Relaxed structures: amorphous SiO2/HfO2 with an oxide layer of 50% Bi and 50% Ta

Each slab has the added oxide between SiO2 below and HfO2 above. Learned potentials melted, quenched and relaxed it. DFT then relaxed only its middle, for up to 12 steps.

A slab (Bi4Hf24O112Si24Ta4), relaxed in r2SCAN:
168
Lattice="10.5 0 0 0 10.5 0 0 0 30" pbc="T T F"
O 7.371 4.934 5.424
O 4.651 5.591 5.396
O 2.756 3.813 5.632
O 6.246 7.569 5.61
O 1.428 1.684 5.671
O 9.384 2.866 5.665
O 9.777 0.232 5.935
Si 6.162 5.963 5.913
O 4.251 1.66 6.098
Si 10.389 1.69 6.239
Si 3.29 5.213 6.214
O 2.093 6.323 6.227
O 6.211 10.37 6.236
Si 2.782 2.344 6.32
O 6.855 2.518 6.275
Si 8.045 3.649 6.252
O 8.3 8.687 6.384
O 0.492 8.458 6.574
Si 6.706 8.83 6.556
Si 5.757 1.38 6.711
Si 9.676 9.382 6.819
Si 1.117 7.121 7.265
O 6.214 5.723 7.518
O 8.59 4.231 7.692
O 3.717 4.89 7.744
O 10.267 6.33 7.751
O 10.495 1.789 7.871
O 2.528 2.356 7.938
O 6.161 8.542 8.053
O 5.701 1.542 8.324
O 9.468 9.701 8.39
Si 9.78 4.975 8.517
O 2.06 7.514 8.536
O 0.676 4.146 8.556
Si 5.046 5.304 8.55
Si 1.121 2.605 8.712
O 1.915 10.14 9.323
O 5.349 3.989 9.419
Si 5.43 8.093 9.444
O 4.87 6.569 9.49
Si 5.744 2.453 9.644
Si 2.519 8.644 9.611
O 4.098 8.973 9.563
O 9.354 5.279 10.024
Si 9.168 9.712 9.975
O 1.186 2.055 10.21
O 7.222 2.559 10.329
O 7.9 0.129 10.43
O 8.854 8.239 10.533
Si 1.31 0.461 10.58
O 4.765 1.692 10.711
O 6.31 8.203 10.781
O 10.376 10.318 10.838
O 1.982 8.182 11.043
Si 7.749 1.432 11.368
Si 9.405 5.647 11.604
Si 7.666 7.882 11.609
O 2.173 0.502 11.915
O 7.957 6.311 11.927
O 0.171 6.497 12.112
O 9.104 1.781 12.154
Si 5.026 1.797 12.325
Bi 2.527 3.864 12.336
O 9.577 4.275 12.425
O 2.895 5.88 12.422
O 6.596 1.349 12.544
O 4.608 3.312 12.704
Ta 1.686 7.508 12.839
O 7.681 8.674 12.99
Si 9.46 2.92 13.25
O 4.282 0.729 13.281
O 3.114 8.866 13.286
Si 2.859 10.44 13.277
O 0.472 8.684 13.724
O 0.345 2.638 14.007
O 8.228 3.05 14.293
O 1.927 0.488 14.499
O 2.633 3.879 14.452
Bi 4.12 5.533 14.658
O 2.153 6.767 14.66
Bi 6.958 9.592 14.73
O 8.76 0.014 14.958
Hf 0.161 10.004 15.214
Ta 1.514 2.449 15.62
Ta 6.934 2.848 15.634
O 5.811 4.211 15.558
O 5.788 1.319 15.856
O 0.434 1.198 16.422
O 3.235 2.028 16.406
O 3.54 5.619 16.64
O 7.462 8.561 16.637
Bi 1.605 6.376 16.667
O 0.895 3.817 16.793
O 0.516 8.848 16.755
Si 4.487 1.11 16.887
O 4.195 10.039 17.015
O 7.792 3.062 17.221
O 4.898 1.86 18.311
O 2.392 7.647 18.41
O 5.698 7.537 18.459
Ta 7.448 8.633 18.465
O 9.251 7.714 18.571
O 9.292 5.105 18.678
Hf 0.394 9.07 18.738
O 9.034 10.14 18.722
Hf 0.524 3.919 18.827
O 2.312 5.017 18.833
Hf 4.038 8.932 18.753
O 6.069 9.994 18.824
O 2.219 10.111 18.841
O 5.777 4.592 18.923
Hf 7.73 3.816 19.086
O 1.987 2.539 19.192
Hf 3.902 3.642 19.177
O 9.627 2.64 19.445
O 7.275 2.204 20.131
Hf 5.726 0.939 20.222
Hf 5.733 6.319 20.162
Hf 2.296 6.475 20.24
Hf 9.293 6.473 20.215
O 7.448 7.506 20.215
Hf 2.368 0.946 20.285
Hf 9.031 0.912 20.267
O 0.572 7.654 20.298
O 4.042 7.523 20.39
O 0.438 0.07 20.626
O 4.088 2.269 20.617
O 4.042 10.183 20.592
O 3.98 5.009 20.728
O 0.497 5.053 20.673
O 7.594 5.064 20.729
O 7.441 10.305 20.852
O 2.246 0.958 22.384
O 5.741 0.957 22.378
O 9.249 0.96 22.376
O 2.247 6.207 22.38
O 5.744 6.208 22.38
O 9.247 6.211 22.377
O 2.244 3.685 22.573
O 5.742 3.686 22.569
O 9.243 3.688 22.57
O 2.247 8.934 22.572
O 5.743 8.936 22.576
O 9.246 8.94 22.572
Hf 0.493 4.805 22.863
Hf 3.993 4.806 22.865
Hf 7.493 4.805 22.863
Hf 0.497 10.056 22.864
Hf 3.994 10.054 22.869
Hf 7.494 10.053 22.863
Hf 2.244 2.221 23.965
Hf 5.742 2.22 23.959
Hf 9.244 2.219 23.958
Hf 2.244 7.47 23.963
Hf 5.744 7.469 23.964
Hf 9.245 7.472 23.96
O 0.494 0.93 24.335
O 3.995 0.931 24.338
O 7.495 0.93 24.328
O 0.495 6.182 24.331
O 3.994 6.18 24.335
O 7.496 6.18 24.332
O 0.492 3.371 24.389
O 3.994 3.372 24.391
O 7.491 3.369 24.385
O 0.495 8.623 24.389
O 3.993 8.621 24.395
O 7.494 8.621 24.388

A slab (Bi4Hf24O112Si24Ta4), relaxed in r2SCAN:
168
Lattice="10.5 0 0 0 10.5 0 0 0 30" pbc="T T F"
O 0.847 8.879 5.252
O 0.932 1.259 5.468
O 0.265 6.257 5.579
O 2.784 7.264 5.595
Si 1.23 7.497 6.022
Si 0.783 10.255 6.103
O 1.045 3.868 6.173
O 8.918 4.305 6.241
O 5.348 8.243 6.205
O 4.71 5.647 6.332
Si 10.377 4.962 6.486
Si 4.135 7.156 6.451
Si 1.398 2.364 6.597
O 9.794 10.191 6.7
O 8.168 1.87 6.823
O 2.973 2.084 6.899
O 4.761 0.127 6.989
O 6.418 3.913 7.019
O 2.071 10.156 7.122
Si 7.937 3.423 7.196
O 7.31 9.97 7.204
Si 5.804 9.42 7.273
Si 8.584 0.428 7.447
Si 3.33 0.616 7.528
Si 5.347 4.935 7.648
O 1.03 7.616 7.652
O 0.608 2.029 7.978
O 10.328 5.417 8.048
O 3.703 7.353 8.01
O 4.253 4.157 8.557
O 5.888 6.121 8.67
O 8.192 3.64 8.77
Si 0.256 6.779 8.817
O 5.713 8.797 8.776
O 9.165 0.664 8.969
O 3.46 0.611 9.136
Si 4.938 7.411 9.067
Si 10.48 1.502 9.368
O 9.544 7.699 9.432
Si 4.196 3.603 10.08
O 1.165 6.305 10.098
O 1.095 0.678 10.182
Si 8.852 3.742 10.233
O 10.105 2.734 10.319
O 2.793 2.811 10.301
Si 2.624 1.187 10.397
O 5.424 2.592 10.376
O 4.329 7.362 10.556
O 9.417 5.186 10.655
Si 9.022 7.944 10.953
O 4.263 4.808 11.159
O 7.756 3.357 11.312
O 7.616 7.218 11.32
O 8.865 9.498 11.334
Si 0.223 5.84 11.36
O 6.99 0.835 11.532
Si 6.503 2.384 11.586
Si 4.241 6.301 11.783
O 3.054 0.699 11.871
O 10.147 7.271 11.975
Si 7.794 10.215 12.341
O 0.765 4.946 12.54
O 2.925 6.333 12.725
O 5.477 6.675 12.743
Si 6.873 7.447 12.76
O 6.765 9.069 12.908
O 5.955 2.82 12.99
Si 2.744 1.229 13.404
O 2.154 2.759 13.358
O 8.633 0.3 13.595
Ta 2.387 4.63 13.672
O 7.656 6.85 14.042
O 1.635 0.253 14.1
Bi 1.5 8.697 14.067
O 4.104 1.172 14.238
O 4.131 4.445 14.229
Bi 5.244 2.782 14.914
O 9.915 8.708 14.855
Bi 9.401 6.597 15.033
O 1.576 5.105 15.29
Ta 8.854 10.407 15.476
O 8.157 1.809 15.688
O 2.152 8.036 15.935
O 7.343 9.769 16.309
O 3.24 2.879 16.404
O 7.215 4.766 16.438
O 9.847 4.027 16.563
O 10.168 0.265 16.686
O 8.597 7.289 16.944
O 4.697 0.649 16.953
Ta 8.281 3.051 17.015
O 5.847 7.492 17.003
Bi 1.479 4.125 17.156
Si 3.468 1.608 17.38
Hf 5.657 9.48 17.439
O 2.059 0.885 17.581
Ta 7.027 6.195 17.584
Hf 2.375 7.568 17.82
O 6.637 2.774 18.065
O 3.476 5.858 18.119
O 3.808 8.896 18.334
O 9.195 2.079 18.374
O 0.71 6.226 18.362
O 0.854 8.798 18.471
Hf 0.479 0.329 18.657
O 8.653 5.666 18.772
Hf 9.626 7.699 18.769
O 9.059 9.659 18.848
O 3.918 2.275 18.866
O 6.131 5.741 19.255
O 6.068 9.703 19.326
O 0.844 2.235 19.683
Hf 5.951 2.469 19.878
Hf 4.116 5.794 20.018
O 7.811 7.735 20.017
O 2.489 7.172 20.146
O 2.289 0.145 20.167
Hf 9.246 2.436 20.343
O 2.417 4.358 20.315
Hf 1.047 5.8 20.345
Hf 3.981 9.438 20.277
O 7.431 1.207 20.385
Hf 7.938 9.771 20.429
Hf 2.684 2.163 20.455
O 7.517 3.721 20.467
Hf 7.862 5.683 20.549
O 9.855 0.512 20.826
O 4.883 3.983 20.835
O 10.179 7.285 20.765
O 4.72 0.808 20.865
O 10.027 4.336 20.862
O 4.856 7.613 20.872
O 3.517 2.366 22.458
O 8.765 2.364 22.454
O 3.512 5.858 22.46
O 8.762 5.858 22.462
O 3.516 9.357 22.461
O 8.764 9.355 22.46
O 6.041 2.359 22.65
O 0.79 2.36 22.654
O 0.788 5.859 22.663
O 6.039 5.858 22.657
O 0.79 9.357 22.657
O 6.04 9.358 22.654
Hf 4.928 0.609 22.944
Hf 10.178 0.609 22.941
Hf 4.924 4.108 22.942
Hf 10.175 4.109 22.947
Hf 4.925 7.606 22.944
Hf 10.175 7.608 22.95
Hf 2.262 2.36 24.042
Hf 7.512 2.36 24.038
Hf 2.261 5.857 24.047
Hf 7.51 5.857 24.045
Hf 2.261 9.357 24.045
Hf 7.51 9.357 24.043
O 3.555 0.611 24.413
O 8.804 0.611 24.408
O 3.553 4.108 24.416
O 8.804 4.107 24.418
O 3.552 7.608 24.415
O 8.802 7.609 24.42
O 1.115 0.61 24.468
O 6.365 0.611 24.468
O 1.113 4.107 24.474
O 6.363 4.107 24.468
O 1.112 7.611 24.477
O 6.362 7.609 24.47
